Relaxed crystal structures

Cs5AsS4F2 (Amm2), relaxed in r2SCAN+rVV10:
{"group": "Amm2", "cell": {"a": 9.016, "b": 11.909, "c": 7.782}, "sites": [["Cs", "2a", 0, 0, 0], ["Cs", "8f", 0.2298, 0.1957, 0.4001], ["As", "2b", 0.5, 0, 0.9083], ["S", "4c", 0.3039, 0, 0.7448], ["S", "4e", 0.5, 0.1449, 0.0768], ["F", "4d", 0, 0.2184, 0.14]]}

AlSb2S4Br (C2/m), relaxed in r2SCAN+rVV10:
{"group": "C2/m", "cell": {"a": 12.065, "b": 3.682, "c": 9.397, "beta": 118}, "sites": [["Al", "2a", 0, 0, 0], ["Sb", "4i", 0.2116, 0, 0.7603], ["S", "4i", 0.1579, 0, 0.2794], ["S", "4i", 0.3891, 0, 0.0528], ["Br", "2d", 0, 0.5, 0.5]]}

AsSCl (P21/c), relaxed in r2SCAN+rVV10:
{"group": "P2_1/c", "cell": {"a": 8.119, "b": 4.12, "c": 11.609, "beta": 130.14}, "sites": [["As", "4e", 0.2248, 0.3318, 0.3669], ["S", "4e", 0.0874, 0.5437, 0.6816], ["Cl", "4e", 0.3432, 0.4767, 0.0696]]}
